Relaxed crystal structures

CrTcSbO6 (P-421m), relaxed in r2SCAN+U:
{"group": "P-42_1m", "cell": {"a": 4.622, "c": 9.222}, "sites": [["Cr", "2c", 0, 0.5, 0.0819], ["Tc", "2c", 0, 0.5, 0.4139], ["Sb", "2c", 0, 0.5, 0.7592], ["O", "4e", 0.3041, 0.8041, 0.0822], ["O", "4e", 0.3082, 0.8082, 0.4144], ["O", "4e", 0.3048, 0.8048, 0.75]]}

MnCrAsO6 (P42nm), relaxed in r2SCAN+U:
{"group": "P4_2nm", "cell": {"a": 4.422, "c": 8.651}, "sites": [["As", "2a", 0, 0, 0], ["Cr", "2a", 0, 0, 0.3346], ["Mn", "2a", 0, 0, 0.6639], ["O", "4c", 0.2959, 0.2959, 0.0039], ["O", "4c", 0.3139, 0.3139, 0.3372], ["O", "4c", 0.3058, 0.3058, 0.6579]]}

FeCrO4 (I41md), relaxed in PBE+U:
{"group": "I4_1md", "cell": {"a": 6.416, "c": 5.838}, "sites": [["Fe", "4a", 0, 0, 0], ["Cr", "4a", 0, 0, 0.499], ["O", "8b", 0, 0.3123, 0.006], ["O", "8b", 0, 0.2988, 0.499]]}

CrAsO4 (P-421m), relaxed in PBE+U:
{"group": "P-42_1m", "cell": {"a": 4.496, "c": 5.907}, "sites": [["Cr", "2c", 0, 0.5, 0.1262], ["As", "2c", 0, 0.5, 0.6272], ["O", "4e", 0.313, 0.813, 0.1412], ["O", "4e", 0.306, 0.806, 0.611]]}

CrVO4 (I41md), relaxed in PBE+U:
{"group": "I4_1md", "cell": {"a": 6.465, "c": 5.806}, "sites": [["Cr", "4a", 0, 0, 0], ["V", "4a", 0, 0, 0.509], ["O", "8b", 0, 0.3046, -0.0158], ["O", "8b", 0, 0.3082, 0.5135]]}

MnCrMoO6 (P42nm), relaxed in r2SCAN+U:
{"group": "P4_2nm", "cell": {"a": 4.509, "c": 8.997}, "sites": [["Mo", "2a", 0, 0, 0], ["Cr", "2a", 0, 0, 0.3335], ["Mn", "2a", 0, 0, 0.6673], ["O", "4c", 0.3042, 0.3042, 0.0045], ["O", "4c", 0.3071, 0.3071, 0.3307], ["O", "4c", 0.3017, 0.3017, 0.6678]]}
